Relaxed surfaces of Ag2Al2Te3Se (C2)

Miller indices refer to the conventional cell with roughly a = 13.3 Å, b = 6.4 Å, c = 6.3 Å, beta = 117.6°. A slab's termination, or an adsorbate's site, needn't be the most stable one. Unless it was free, the lattice is the bulk crystal's, which may come from another functional.

A (11-1) slab (6 Ag, 6 Al, 3 Se and 9 Te atoms), relaxed in r2SCAN+rVV10 with the first 8 atoms held:
24
Lattice="7.2994 0 0 -2.033 7.1052 0 0 0 25.6955" pbc="T T F"
Al 4.272 3.605 11.623
Te -0.541 4.409 11.621
Ag 1.619 0.063 11.822
Te 4.224 0.993 11.792
Te 3.186 4.561 13.81
Al 5.395 0.068 13.938
Ag 0.626 3.449 13.939
Se 0.391 0.795 14.074
Te 4.225 0.901 6.688
Te -0.223 4.514 7.324
Ag 4.658 3.235 8.011
Al 0.286 6.985 7.956
Ag 4.978 0.17 9.214
Te 0.495 0.967 9.441
Al 0.819 3.58 9.516
Se 3.072 4.45 9.716
Te 4.013 0.921 15.98
Al -0.476 7.092 16.043
Te -0.663 4.464 16.204
Ag 3.844 3.741 16.44
Al 1.15 3.403 17.717
Ag 3.516 6.572 17.71
Te 0.627 0.909 18.294
Se 2.937 4.317 18.813

A (100) slab (12 Ag, 12 Al, 6 Se and 18 Te atoms), relaxed in r2SCAN+rVV10 with the first 28 atoms held:
48
Lattice="6.2893 0 0 0 12.4359 0 0 0 32.0105" pbc="T T F"
Te 1.484 0.174 11.544
Te 4.628 3.042 11.545
Te 1.484 6.392 11.544
Te 4.628 9.26 11.545
Al 6.155 1.563 13.064
Ag 3.153 4.811 13.083
Al 6.155 7.781 13.064
Ag 3.153 11.029 13.083
Se 4.851 0.107 14.476
Te 1.33 3.216 14.476
Se 4.851 6.325 14.476
Te 1.33 9.434 14.476
Ag 3.153 1.622 15.87
Al 6.155 4.87 15.889
Ag 3.153 7.84 15.87
Al 6.155 11.088 15.889
Te 1.484 0.041 17.409
Te 4.628 3.39 17.408
Te 1.484 6.259 17.409
Te 4.628 9.608 17.408
Ag 0.008 1.809 18.947
Al 3.011 4.779 18.927
Ag 0.008 8.027 18.947
Al 3.011 10.997 18.927
Te 4.475 0.215 20.34
Se 1.706 3.324 20.34
Te 4.475 6.433 20.34
Se 1.706 9.542 20.34
Te 4.647 1.213 8.053
Te 4.333 6.293 8.126
Se 2.069 9.377 8.437
Al 4.04 3.689 8.512
Ag 0.325 7.559 8.672
Se 1.711 3.393 8.813
Al 2.891 1.66 9.943
Ag 6.061 4.878 9.94
Al 3.024 7.869 9.936
Ag 0.492 10.318 10.233
Al 2.856 1.812 21.787
Al 3.076 8.174 21.813
Ag 0.006 4.919 22.021
Ag 0.776 9.947 22.817
Al 5.288 12.223 22.806
Ag 2.779 4.606 23.137
Te 1.463 0.271 23.437
Te 4.715 2.698 23.365
Te 1.473 6.94 23.447
Te 4.431 9.828 23.574

A (100) slab (6 Ag, 6 Al, 3 Se and 9 Te atoms), relaxed in r2SCAN+rVV10:
24
Lattice="6.218 0 0 0 6.2893 0 0 0 31.9903" pbc="T T F"
Te 4.022 4.299 6.949
Ag 1.992 4.113 8.649
Al 4.464 5.59 8.993
Te 3.066 1.312 9.909
Se 0.112 4.773 10.277
Ag 4.64 2.959 11.472
Al 1.565 6.216 11.569
Te 3.072 4.652 13.042
Te 0.16 1.516 13.086
Ag 4.598 0.042 14.619
Al 1.648 3.069 14.574
Se 3.109 1.766 15.995
Te 0 4.525 15.995
Ag 1.62 0.042 17.371
Al 4.569 3.069 17.417
Te 6.058 1.516 18.904
Te 3.146 4.652 18.949
Al 4.653 6.216 20.421
Ag 1.577 2.959 20.518
Se 6.106 4.773 21.713
Te 3.152 1.312 22.081
Al 1.754 5.59 22.998
Ag 4.226 4.113 23.341
Te 2.196 4.299 25.041

A (110) slab (8 Ag, 8 Al, 4 Se and 12 Te atoms), relaxed in r2SCAN+rVV10 with the first 11 atoms held:
32
Lattice="6.218 0 0 -3.0016 6.6537 0 0 0 35.6225" pbc="T T F"
Ag 1.595 1.748 14.06
Se 3.109 3.779 14.897
Al 1.653 5.64 15.379
Te -0.174 1.09 16.087
Al 4.565 3.15 16.715
Te 0 5.087 17.337
Ag 1.407 0.523 18.285
Te 3.176 2.576 18.858
Ag 1.595 4.721 19.602
Se 6.111 0.098 20.44
Al 4.655 1.959 20.922
Te 0.63 3.323 7.39
Ag 4.77 1.992 8.259
Ag -1.063 4.868 8.854
Se 2.959 0.732 9.442
Al 1.528 2.707 9.73
Te 2.986 4.789 10.507
Al 4.548 0.227 11.195
Te -0.015 2.16 11.805
Ag -1.654 4.239 12.705
Te 0.168 6.247 13.324
Te -0.16 4.056 21.644
Al -1.664 6.11 22.253
Te 2.98 1.402 22.871
Ag 1.406 3.491 23.904
Te 3.187 5.558 24.407
Ag 4.347 0.835 25.225
Se -0.266 2.934 25.872
Al -1.567 4.926 26.496
Al 1.753 2.536 27.017
Te 2.858 0.255 27.456
Te 2.937 4.335 28.339

A (110) slab (8 Ag, 8 Al, 4 Se and 12 Te atoms), relaxed in r2SCAN+rVV10 with the first 10 atoms held:
32
Lattice="6.218 0 0 -3.0016 6.6537 0 0 0 35.7324" pbc="T T F"
Al 4.565 3.15 14.56
Te 0 5.087 15.183
Ag 1.407 0.523 16.13
Te 3.176 2.576 16.703
Ag 1.595 4.721 17.447
Se 6.111 0.098 18.285
Al 4.655 1.959 18.767
Te -0.174 4.063 19.474
Al -1.653 6.123 20.102
Te 3.002 1.406 20.725
Se 3.035 0.871 7.365
Te 3.093 4.927 8.074
Al 2.019 2.628 8.458
Al 4.56 0.167 9.018
Te -0.159 2.258 9.745
Ag -1.847 4.41 10.467
Te 0.18 6.231 11.169
Ag 1.6 1.753 11.826
Se 3.101 3.791 12.738
Al 1.651 5.649 13.239
Te -0.157 1.098 13.919
Ag 1.377 3.48 21.703
Te 3.176 5.532 22.237
Ag 4.576 1.003 22.992
Se -0.13 3.02 23.865
Al -1.573 4.888 24.304
Te 2.77 0.392 24.996
Al 1.236 2.395 25.782
Te 2.838 4.478 26.173
Ag 4.841 0.405 26.76
Ag 4.657 3.196 27.54
Te 0.508 1.753 28.183
